Relaxed structures from a DFT study of an N vacancy near the interface of SiO2 on GaN(1-100)

They can include metastable forms and reference structures, such as a clean host or a free molecule. Learned potentials proposed many of the starting structures, and made any amorphous part.

A periodic cell (Ga80H4N79O70Si35, charge -2, net moment 1 μB), relaxed in r2SCAN:
268
Lattice="12.7344 0 0 0 10.3688 0 -0.7418 0.9081 25.2844" pbc="T T T"
N 10.889 4.683 0.392
Ga 10.907 2.708 0.598
N 4.581 4.82 0.614
Ga 10.924 7.913 0.64
Ga 1.392 8.004 0.596
N 10.837 9.868 0.623
N 1.469 9.997 0.568
Ga 1.405 2.761 0.684
N 7.714 4.59 0.691
N 1.398 4.711 0.654
Ga 7.739 8.002 0.703
Ga 4.593 2.86 0.813
Ga 4.555 8.041 0.795
N 4.634 9.996 0.808
N 7.699 9.973 0.909
Ga 7.736 2.679 0.966
Ga 12.521 0.205 1.48
Ga 12.484 5.379 1.471
N 12.538 7.331 1.543
N 12.514 2.153 1.557
Ga 9.34 5.347 1.553
Ga 2.967 5.436 1.597
N 9.341 7.296 1.624
N 2.93 7.379 1.63
Ga 9.357 0.19 1.746
Ga 2.985 0.251 1.682
N 9.412 2.137 1.731
N 2.981 2.199 1.675
Ga 6.17 5.411 1.662
N 6.16 7.355 1.684
N 6.112 2.187 1.839
Ga 6.14 0.245 1.859
N 12.492 4.711 3.328
N 12.499 9.92 3.306
Ga 12.532 2.741 3.431
N 2.986 4.737 3.417
N 9.347 4.759 3.415
Ga 12.526 7.963 3.386
N 2.997 9.93 3.45
Ga 2.948 2.774 3.524
Ga 9.383 2.805 3.534
N 6.155 4.787 3.493
Ga 2.944 7.978 3.468
Ga 6.152 7.99 3.536
Ga 9.357 7.959 3.477
N 9.361 9.916 3.549
Ga 6.144 2.836 3.62
N 6.141 9.939 3.636
Ga 1.351 5.353 4.303
Ga 10.956 5.399 4.343
N 1.354 7.256 4.287
Ga 11.006 0.196 4.407
N 1.357 2.073 4.415
N 10.963 2.155 4.418
Ga 4.538 5.426 4.399
Ga 7.77 5.415 4.395
N 4.535 7.373 4.421
N 7.762 7.36 4.422
N 10.962 7.351 4.383
Ga 4.502 0.229 4.491
Ga 7.773 0.223 4.473
N 4.54 2.185 4.469
N 7.778 2.183 4.45
Ga 1.35 10.356 4.461
Ga 1.334 8.16 6.053
Ga 1.367 2.825 6.224
Ga 10.953 2.829 6.243
N 1.361 4.782 6.168
N 4.552 4.819 6.24
N 7.762 4.794 6.238
N 10.941 4.793 6.195
Ga 10.996 8.043 6.233
Ga 7.771 2.833 6.278
Ga 4.55 2.858 6.282
Ga 7.757 8.028 6.261
Ga 4.498 8.055 6.267
N 4.422 10.005 6.323
N 7.764 9.979 6.3
N 11.082 9.995 6.269
Ga 9.368 5.443 7.142
Ga -0.198 5.456 7.125
Ga 2.921 5.477 7.113
Ga 6.156 5.455 7.141
N 9.378 7.399 7.148
N 6.163 2.209 7.167
N 9.362 2.201 7.187
N 12.513 2.245 7.178
N 2.97 2.272 7.171
N -0.159 7.415 7.176
N 2.887 7.443 7.162
N 6.13 7.409 7.159
Ga 6.097 10.619 7.163
Ga 9.426 10.614 7.158
Ga 0.08 0.278 7.253
Ga 2.696 0.31 7.261
Ga -0.22 2.869 8.989
Ga 2.962 2.885 8.976
Ga 6.165 2.864 8.988
Ga 9.349 2.854 9.017
N -0.217 4.827 8.991
N 2.949 4.845 8.969
N 6.169 4.818 8.989
N 9.355 4.806 8.994
Ga -0.17 8.041 9.039
Ga 6.136 8.043 8.998
Ga 9.377 8.038 8.979
Ga 2.94 8.056 9.037
N 6.145 9.991 8.996
N 9.36 9.992 9.001
N -0.215 9.973 9.091
N 2.976 9.985 9.089
N 1.375 2.203 9.877
N 4.57 2.216 9.878
Ga 7.769 5.431 9.921
Ga 10.933 5.438 9.941
Ga 1.367 5.49 9.91
Ga 4.555 5.473 9.866
N 7.764 7.384 9.859
Ga 4.561 10.621 9.931
Ga 7.742 10.647 9.867
Ga 10.941 10.632 9.932
N 7.743 2.235 9.955
N 10.932 2.226 9.957
N 4.545 7.417 9.978
N 10.955 7.387 9.952
Ga 1.384 10.596 9.986
N 1.4 7.424 10.095
Ga 1.379 2.896 11.641
Ga 7.774 8.061 11.639
Ga 4.554 2.875 11.662
N 4.562 4.833 11.681
N 1.357 4.858 11.729
N 7.724 10.007 11.683
Ga 7.715 2.859 11.805
Ga 10.94 2.873 11.781
N 7.787 4.803 11.796
N 10.906 4.821 11.81
Ga 10.957 8.032 11.765
Ga 4.571 8.053 11.838
N 1.391 9.961 11.823
N 4.543 9.988 11.765
N 10.939 9.98 11.764
Ga 1.41 8.037 12.012
N 2.955 2.259 12.537
N -0.161 2.172 12.628
Ga 2.982 5.445 12.647
Ga 6.148 5.407 12.643
N 6.251 7.363 12.62
Ga 9.319 10.61 12.612
N 6.092 2.169 12.73
N 9.334 2.176 12.659
N 9.32 7.445 12.659
Ga -0.208 10.566 12.722
Ga 2.972 10.643 12.75
Ga 6.142 10.57 12.682
Ga -0.217 5.394 12.752
Ga 9.341 5.463 12.801
N -0.248 7.347 12.924
N 3.111 7.393 13.134
H 9.355 2.464 13.639
Si 0.041 2.792 14.246
Si 2.901 2.902 14.168
O 6.005 4.447 14.191
O 2.89 4.489 14.163
O 6.113 9.563 14.22
O 9.157 9.797 14.216
H 2.922 10.355 14.238
Si 5.763 2.875 14.32
O -0.202 4.372 14.272
Si 6.379 7.988 14.264
Si 9.217 8.2 14.262
O -0.24 9.637 14.312
Si 12.143 8.091 14.521
O 9.451 5.033 14.59
O 1.513 2.347 14.803
O 4.281 2.406 14.844
Si 3.64 7.491 14.887
O 7.834 7.612 14.907
O 5.223 7.105 14.977
O 10.599 7.767 14.963
O 11.66 1.941 15.06
O 6.691 2.179 15.416
O 3.678 8.927 15.697
O 0.158 7.39 15.77
O 2.862 6.464 15.868
Si 9.361 4.723 16.158
Si 11.37 2.306 16.596
O 10.373 3.543 16.612
O 7.903 4.158 16.554
Si 7.274 2.712 16.814
O 8.252 1.486 17.132
O 9.641 5.893 17.239
O 0.035 2.737 17.27
Si 3.903 9.178 17.291
O 10.786 1.043 17.419
Si 0.1 7.609 17.381
Si 2.792 6.436 17.492
O 0.405 9.19 17.574
O 2.81 10.316 17.674
O 1.25 6.613 17.953
O 3.638 7.729 17.989
O 5.299 9.642 18
O 6.28 2.931 18.052
Si 9.361 1.081 18.188
O 3.421 5.114 18.177
O 11.489 7.319 18.214
Si 1.444 10.008 18.487
Si 10.128 6.548 18.624
Si 0.427 2.523 18.818
O 9.028 10.024 18.79
O 0.825 0.988 19.078
O 1.626 3.501 19.137
O 8.937 7.511 19.137
O 9.396 2.236 19.326
O 4.128 2.785 19.347
Si 3.105 4.025 19.343
Si 5.718 2.554 19.506
Si 5.63 9.847 19.602
O 1.825 9.014 19.676
O 11.934 2.947 19.756
Si 8.557 8.903 19.837
O 6.032 1.02 19.857
O 10.436 5.597 19.925
O 6.943 8.984 20.044
Si 10.584 2.387 20.423
O 4.312 9.537 20.514
O 6.356 3.44 20.707
O 3.172 4.641 20.823
Si 2.911 8.753 20.824
O 10.898 0.898 20.928
O 3.287 7.201 20.862
O 8.161 5.321 21.136
O 5.487 5.852 21.214
O 9.425 9.097 21.204
Si 9.762 5.076 21.318
O 10.077 3.49 21.479
Si 6.683 4.793 21.531
Si 3.887 5.886 21.524
O 12.061 8.976 21.755
Si 10.72 9.905 21.787
O 2.069 9.114 22.139
O 10.356 5.76 22.688
Si 0.585 9.268 22.781
O 6.685 4.645 23.145
O 3.475 5.803 23.092
O 0.334 10.859 23.085
O 10.533 10.435 23.289
O 2.646 0.883 23.819
O 8.205 11.035 23.808
O 8.263 6.555 23.904
O 5.441 11.078 23.871
Si 9.869 6.447 24.095
O 5.636 6.787 24.102
O 0.54 8.398 24.131
Si 1.108 1.265 24.25
Si 6.896 5.813 24.249
Si 9.736 1.025 24.284
O 0.793 2.829 24.349
O 10.398 7.924 24.331
O 10.082 2.591 24.351
Si 4.046 6.613 24.366
Si 4.041 1.294 24.498
O 4.081 2.891 24.54
O 3.509 8.104 24.488
H 7.042 8.708 24.477
Si 6.866 1.164 24.556
O 6.968 2.737 24.673
H 0.688 5.963 24.975

A periodic cell (Ga80H4N79O70Si35, charge -1), relaxed in r2SCAN:
268
Lattice="12.7344 0 0 0 10.3688 0 -0.7418 0.9081 25.2844" pbc="T T T"
N 10.876 4.736 0.41
Ga 10.875 2.76 0.584
N 4.554 4.865 0.642
Ga 1.373 8.078 0.631
N 10.802 9.917 0.618
N 1.431 10.066 0.614
Ga 1.382 2.827 0.695
N 7.696 4.635 0.697
N 1.386 4.783 0.678
Ga 7.713 8.038 0.706
Ga 10.915 7.967 0.661
Ga 4.564 2.903 0.82
Ga 4.52 8.088 0.841
Ga 7.702 2.72 0.946
N 4.564 10.044 0.873
N 7.657 10.006 0.906
Ga 12.473 0.27 1.479
Ga 12.471 5.459 1.48
N 12.477 2.226 1.557
Ga 9.323 5.387 1.551
Ga 2.951 5.519 1.622
N 9.323 7.333 1.626
N 12.532 7.405 1.597
Ga 9.312 0.232 1.718
N 9.377 2.178 1.715
N 2.954 2.259 1.691
Ga 6.152 5.444 1.67
N 6.139 7.387 1.697
N 2.894 7.463 1.712
Ga 2.915 0.308 1.775
N 6.088 2.227 1.839
Ga 6.111 0.287 1.859
N 12.439 9.987 3.302
Ga 12.484 2.874 3.403
N 2.962 4.846 3.447
N 9.337 4.788 3.415
N 12.499 4.836 3.352
Ga 12.528 8.043 3.448
Ga 9.348 2.835 3.518
Ga 2.945 2.886 3.509
N 6.144 4.807 3.501
Ga 6.139 8.008 3.543
Ga 9.337 7.99 3.47
N 9.298 9.943 3.509
Ga 6.125 2.857 3.622
Ga 2.904 8.072 3.561
N 2.837 10.029 3.607
N 6.1 9.956 3.621
N 1.331 2.299 4.34
Ga 10.936 5.446 4.345
Ga 10.918 0.233 4.358
N 7.754 2.188 4.445
N 10.938 2.201 4.396
Ga 4.538 5.439 4.421
Ga 7.761 5.427 4.396
Ga 1.35 5.476 4.378
N 4.527 7.385 4.44
N 7.754 7.37 4.423
N 10.943 7.386 4.383
Ga 4.479 0.239 4.49
Ga 7.731 0.228 4.461
Ga 1.116 0.337 4.519
N 4.513 2.194 4.451
N 1.342 7.442 4.494
Ga 1.359 2.828 6.204
Ga 10.935 2.851 6.225
N 4.58 4.725 6.24
N 1.393 4.785 6.204
N 7.777 4.774 6.231
N 10.954 4.808 6.193
Ga 10.991 8.016 6.229
N 10.892 9.952 6.188
Ga 4.522 2.761 6.284
Ga 7.759 2.821 6.271
Ga 4.587 7.977 6.292
Ga 7.783 8.003 6.265
N 4.582 9.924 6.288
N 7.755 9.952 6.278
Ga 1.548 8.141 6.381
Ga -0.126 0.283 6.846
N 2.907 2.046 7.122
N 12.504 2.238 7.144
Ga -0.179 5.446 7.134
Ga 9.373 5.419 7.149
Ga 2.865 10.329 7.143
Ga 9.362 10.6 7.148
N 6.161 2.168 7.169
N 9.355 2.191 7.174
Ga 2.99 5.359 7.162
Ga 6.174 5.39 7.153
N 6.194 7.34 7.18
N -0.135 7.403 7.176
N 9.395 7.365 7.154
Ga 6.153 10.582 7.176
N 3.077 7.256 7.284
N -0.152 9.981 8.839
Ga 2.963 2.74 8.938
Ga -0.21 2.824 8.96
Ga 6.179 2.811 8.992
Ga 9.36 2.822 9.011
N 2.976 4.705 8.99
N -0.198 4.788 8.98
N 6.194 4.762 8.998
N 9.376 4.773 8.994
Ga -0.141 8.036 9.011
Ga 6.171 7.981 9.014
Ga 9.399 8.007 8.978
N 6.176 9.93 8.999
N 9.375 9.961 8.98
Ga 3.008 7.973 9.094
N 3.01 9.913 9.053
Ga 11.009 10.597 9.824
N 1.369 2.142 9.856
N 4.584 2.146 9.866
N 10.952 2.187 9.925
Ga 1.394 5.42 9.898
Ga 4.574 5.391 9.877
Ga 7.792 5.386 9.931
Ga 10.96 5.409 9.932
N 7.8 7.337 9.866
N 10.993 7.364 9.928
Ga 1.389 10.546 9.885
Ga 4.586 10.559 9.923
Ga 7.768 10.603 9.872
N 7.761 2.191 9.951
N 4.598 7.341 10.018
N 1.422 7.366 10.077
Ga 1.395 2.843 11.62
Ga 7.802 8.014 11.644
Ga 4.567 2.817 11.656
N 1.383 4.808 11.717
N 4.585 4.772 11.69
Ga 10.991 7.994 11.744
N 1.398 9.908 11.731
N 10.989 9.941 11.666
N 7.749 9.959 11.675
Ga 7.736 2.813 11.808
Ga 10.962 2.831 11.754
N 7.81 4.756 11.798
N 10.931 4.781 11.79
N 4.566 9.932 11.755
Ga 4.61 7.997 11.861
Ga 1.431 7.99 11.991
N 2.964 2.2 12.515
N -0.148 2.129 12.606
N 9.364 2.127 12.63
N 6.288 7.313 12.631
N 9.359 7.406 12.642
Ga 9.37 10.563 12.553
N 6.112 2.122 12.724
Ga -0.191 5.349 12.739
Ga 3.004 5.388 12.655
Ga 6.171 5.356 12.653
Ga -0.18 10.528 12.661
Ga 6.167 10.527 12.676
Ga 2.971 10.585 12.701
Ga 9.37 5.424 12.795
N -0.217 7.304 12.9
N 3.132 7.344 13.121
H 9.398 2.389 13.617
Si 0.047 2.742 14.234
Si 2.903 2.838 14.155
O 2.894 4.426 14.161
O 6.002 4.394 14.191
Si 9.261 8.167 14.244
O 6.142 9.527 14.21
O -0.22 9.608 14.249
O 9.226 9.762 14.163
H 2.855 10.254 14.178
Si 5.766 2.82 14.322
O -0.181 4.324 14.25
Si 6.414 7.953 14.27
Si 12.178 8.064 14.497
O 9.476 5.028 14.581
O 1.516 2.279 14.781
O 4.282 2.33 14.816
Si 3.664 7.466 14.89
O 7.877 7.595 14.9
O 10.64 7.73 14.945
O 5.247 7.077 14.974
O 11.658 1.917 15.056
O 6.674 2.14 15.439
O 0.205 7.388 15.748
O 3.701 8.909 15.685
O 2.887 6.436 15.863
Si 9.366 4.716 16.152
O 7.903 4.143 16.507
Si 11.38 2.304 16.594
O 10.389 3.547 16.603
Si 7.276 2.707 16.819
O 8.267 1.494 17.134
O 9.614 5.883 17.242
O 0.047 2.739 17.26
Si 3.908 9.175 17.286
O 10.796 1.051 17.43
Si 0.115 7.597 17.364
Si 2.806 6.426 17.491
O 0.406 9.178 17.567
O 2.803 10.306 17.652
O 1.261 6.602 17.941
O 3.644 7.725 17.981
O 5.295 9.652 18.003
O 6.306 2.954 18.072
Si 9.372 1.103 18.201
O 3.438 5.114 18.188
O 11.493 7.297 18.172
Si 1.442 10.002 18.478
Si 10.125 6.556 18.613
Si 0.438 2.522 18.81
O 9.026 10.054 18.813
O 0.817 0.981 19.065
O 1.652 3.48 19.128
O 8.947 7.538 19.119
O 9.408 2.273 19.324
O 4.158 2.815 19.393
Si 3.113 4.036 19.363
Si 5.745 2.572 19.528
Si 5.63 9.862 19.605
O 1.829 9.017 19.674
O 11.951 2.96 19.753
Si 8.555 8.917 19.839
O 6.052 1.031 19.858
O 10.436 5.629 19.931
O 6.938 8.988 20.045
Si 10.595 2.418 20.423
O 4.306 9.573 20.518
O 6.388 3.446 20.738
O 3.135 4.68 20.835
Si 2.905 8.791 20.839
O 10.89 0.925 20.932
O 3.293 7.244 20.909
O 8.16 5.356 21.146
O 5.471 5.85 21.23
O 9.423 9.105 21.209
Si 9.762 5.109 21.324
O 10.094 3.526 21.481
Si 6.687 4.816 21.545
Si 3.871 5.908 21.544
O 12.051 9.01 21.788
Si 10.705 9.934 21.791
O 2.051 9.178 22.145
O 10.337 5.799 22.706
Si 0.575 9.32 22.808
O 3.46 5.832 23.118
O 0.291 10.904 23.127
O 6.7 4.701 23.165
O 10.488 10.47 23.288
O 8.158 11.072 23.808
O 2.597 0.907 23.863
O 8.253 6.634 23.935
O 5.374 11.086 23.916
Si 9.861 6.501 24.105
O 5.61 6.837 24.121
O 0.548 8.462 24.171
Si 9.692 1.066 24.273
Si 1.068 1.317 24.284
O 10.034 2.634 24.348
Si 6.885 5.88 24.256
O 0.761 2.883 24.371
Si 4.02 6.654 24.387
O 10.421 7.964 24.366
Si 3.984 1.324 24.542
O 3.463 8.136 24.544
H 7.018 8.747 24.482
Si 6.814 1.191 24.554
O 4.036 2.921 24.558
O 6.902 2.765 24.664
H 0.681 6.034 24.999

A periodic cell (Ga80H4N79O70Si35, charge -1), relaxed in r2SCAN:
268
Lattice="12.7344 0 0 0 10.3688 0 -0.7418 0.9081 25.2844" pbc="T T T"
N 10.889 4.679 0.404
Ga 10.905 2.704 0.602
N 4.577 4.813 0.621
Ga 10.923 7.909 0.638
Ga 1.391 7.996 0.594
N 10.836 9.862 0.629
N 1.465 9.989 0.58
Ga 1.404 2.753 0.689
N 7.713 4.585 0.7
N 1.397 4.704 0.662
Ga 7.737 7.998 0.706
Ga 4.589 2.854 0.817
Ga 4.555 8.035 0.796
N 4.628 9.989 0.823
N 7.697 9.968 0.92
Ga 7.733 2.674 0.968
Ga 12.517 0.2 1.478
Ga 12.482 5.372 1.471
N 12.535 7.324 1.548
N 12.512 2.147 1.568
Ga 9.338 5.343 1.552
Ga 2.967 5.43 1.598
N 9.34 7.292 1.631
N 2.929 7.373 1.637
Ga 2.979 0.245 1.689
Ga 9.355 0.186 1.746
N 9.409 2.133 1.737
N 2.977 2.192 1.686
Ga 6.168 5.406 1.66
N 6.159 7.35 1.691
N 6.109 2.183 1.846
Ga 6.139 0.241 1.863
N 12.492 4.703 3.335
N 12.49 9.916 3.311
Ga 12.529 2.732 3.437
N 2.985 4.73 3.424
N 9.347 4.759 3.42
Ga 12.521 7.957 3.382
Ga 2.947 2.765 3.53
Ga 9.38 2.805 3.534
N 6.154 4.787 3.498
Ga 2.945 7.975 3.468
Ga 6.151 7.988 3.537
Ga 9.355 7.958 3.478
N 2.987 9.929 3.467
Ga 6.142 2.836 3.621
N 6.138 9.937 3.644
N 9.357 9.916 3.554
Ga 1.351 5.35 4.301
Ga 10.956 5.399 4.344
N 1.351 7.25 4.282
Ga 10.998 0.199 4.408
N 1.355 2.057 4.43
N 10.959 2.158 4.426
Ga 4.537 5.425 4.4
Ga 7.769 5.417 4.394
N 4.532 7.372 4.426
N 7.761 7.362 4.427
N 10.961 7.351 4.388
Ga 4.503 0.229 4.494
Ga 7.77 0.225 4.473
N 4.54 2.184 4.477
N 7.776 2.185 4.455
Ga 1.331 10.34 4.455
Ga 1.344 8.149 6.037
Ga 1.368 2.83 6.23
Ga 10.95 2.838 6.245
N 1.364 4.786 6.17
N 4.554 4.823 6.243
N 7.763 4.798 6.24
N 10.943 4.803 6.2
Ga 10.998 8.049 6.232
Ga 7.77 2.837 6.279
Ga 4.552 2.862 6.285
Ga 7.759 8.032 6.262
Ga 4.498 8.059 6.268
N 4.42 10.009 6.329
N 7.764 9.983 6.303
N 11.085 10.002 6.271
Ga 9.368 5.449 7.143
Ga -0.193 5.464 7.123
Ga 2.924 5.48 7.114
Ga 6.158 5.46 7.142
N 9.382 7.406 7.148
Ga 6.098 0.256 7.165
N 6.164 2.214 7.169
N 9.362 2.208 7.188
N 2.972 2.28 7.176
N 12.51 2.263 7.182
N -0.15 7.427 7.171
N 2.887 7.448 7.163
N 6.13 7.415 7.16
Ga 9.426 10.621 7.159
Ga 0.073 0.306 7.252
Ga 2.706 0.321 7.277
Ga -0.22 2.883 8.993
Ga 2.964 2.894 8.982
Ga 6.167 2.87 8.99
Ga 9.351 2.861 9.019
N -0.215 4.842 8.987
N 6.171 4.825 8.988
N 9.358 4.813 8.992
N 2.95 4.853 8.968
Ga -0.166 8.049 9.038
Ga 6.138 8.049 8.999
Ga 9.38 8.046 8.979
Ga 2.942 8.062 9.038
N 6.146 9.996 8.995
N 9.363 10 8.999
N -0.208 9.982 9.078
N 2.976 9.991 9.092
N 1.374 2.214 9.877
N 4.571 2.223 9.877
Ga 7.771 5.437 9.923
Ga 10.934 5.446 9.943
Ga 1.37 5.497 9.911
Ga 4.558 5.478 9.867
N 7.767 7.39 9.854
N 10.959 7.396 9.946
Ga 4.563 10.628 9.934
Ga 10.947 10.639 9.928
Ga 7.744 10.653 9.867
N 7.745 2.241 9.953
N 10.935 2.234 9.955
N 4.546 7.422 9.973
Ga 1.384 10.606 9.989
N 1.402 7.432 10.093
Ga 1.381 2.902 11.645
Ga 7.776 8.066 11.636
Ga 4.556 2.88 11.666
N 4.563 4.838 11.677
N 1.36 4.865 11.725
N 7.726 10.012 11.677
Ga 7.718 2.864 11.807
Ga 10.942 2.878 11.783
N 7.789 4.807 11.791
N 10.909 4.827 11.804
Ga 10.961 8.038 11.765
Ga 4.574 8.059 11.836
N 1.391 9.966 11.819
N 4.545 9.992 11.761
N 10.944 9.985 11.755
Ga 1.41 8.045 12.015
N 2.957 2.262 12.533
N -0.16 2.178 12.623
Ga 2.985 5.446 12.648
Ga 6.15 5.411 12.643
N 6.252 7.367 12.609
N 9.322 7.448 12.649
Ga 9.323 10.613 12.608
N 6.095 2.173 12.724
N 9.336 2.179 12.654
Ga -0.207 10.573 12.723
Ga 6.145 10.574 12.682
Ga -0.214 5.399 12.752
Ga 9.344 5.467 12.802
Ga 2.973 10.647 12.75
N -0.244 7.352 12.916
N 3.104 7.397 13.114
H 9.358 2.462 13.636
Si 0.04 2.795 14.247
Si 2.902 2.903 14.169
O 6.006 4.447 14.184
O 2.892 4.49 14.159
O 6.113 9.564 14.211
O 9.157 9.797 14.206
H 2.917 10.347 14.234
Si 5.766 2.875 14.321
O -0.197 4.376 14.265
Si 6.377 7.989 14.257
Si 9.217 8.201 14.256
O -0.239 9.639 14.304
Si 12.144 8.094 14.521
O 9.457 5.036 14.582
O 1.513 2.346 14.796
O 4.284 2.404 14.836
Si 3.635 7.496 14.882
O 7.832 7.609 14.893
O 10.599 7.766 14.95
O 5.215 7.101 14.952
O 11.657 1.943 15.051
O 6.693 2.176 15.412
O 3.682 8.93 15.686
O 0.158 7.389 15.764
O 2.854 6.467 15.853
Si 9.364 4.723 16.155
O 7.906 4.154 16.535
Si 11.37 2.302 16.594
O 10.38 3.546 16.604
Si 7.278 2.71 16.812
O 8.253 1.483 17.128
O 9.637 5.894 17.235
O 0.038 2.727 17.262
Si 3.901 9.178 17.287
O 10.783 1.038 17.409
Si 0.099 7.604 17.38
Si 2.79 6.432 17.482
O 0.403 9.185 17.57
O 2.804 10.313 17.665
O 1.248 6.606 17.944
O 3.636 7.725 17.974
O 5.296 9.642 17.995
O 6.289 2.94 18.051
Si 9.361 1.076 18.186
O 3.421 5.109 18.16
O 11.488 7.312 18.21
Si 1.441 10.002 18.484
Si 10.126 6.544 18.624
Si 0.43 2.518 18.812
O 9.028 10.017 18.785
O 0.821 0.982 19.076
O 1.632 3.493 19.127
O 8.935 7.506 19.138
O 9.399 2.23 19.323
O 4.136 2.789 19.344
Si 3.107 4.024 19.334
Si 5.723 2.556 19.504
Si 5.629 9.848 19.597
O 11.935 2.944 19.748
O 1.826 9.008 19.672
O 6.038 1.02 19.847
Si 8.554 8.9 19.834
O 10.435 5.593 19.925
O 6.939 8.982 20.04
Si 10.588 2.383 20.419
O 4.309 9.546 20.509
O 6.361 3.434 20.712
O 3.168 4.648 20.812
Si 2.912 8.756 20.822
O 10.903 0.895 20.93
O 3.299 7.208 20.867
O 8.163 5.318 21.147
O 5.49 5.846 21.222
O 9.421 9.097 21.204
Si 9.764 5.069 21.318
O 10.082 3.484 21.479
Si 6.685 4.787 21.534
Si 3.889 5.884 21.52
O 12.056 8.968 21.761
Si 10.717 9.902 21.784
O 2.066 9.114 22.138
O 10.355 5.75 22.695
Si 0.583 9.261 22.78
O 3.477 5.795 23.092
O 0.327 10.849 23.097
O 6.686 4.642 23.153
O 10.528 10.429 23.29
O 2.641 0.868 23.835
O 8.202 11.028 23.819
O 8.264 6.555 23.923
O 5.435 11.064 23.888
Si 9.87 6.441 24.096
O 5.635 6.784 24.12
O 0.542 8.39 24.134
Si 9.735 1.02 24.284
Si 1.103 1.255 24.256
Si 6.895 5.81 24.253
O 10.406 7.915 24.339
O 10.081 2.585 24.361
O 0.791 2.818 24.361
Si 4.043 6.605 24.365
Si 4.036 1.284 24.507
O 3.501 8.095 24.496
H 7.044 8.705 24.482
Si 6.862 1.156 24.562
O 4.075 2.881 24.55
O 6.96 2.73 24.679
H 0.687 5.953 24.982
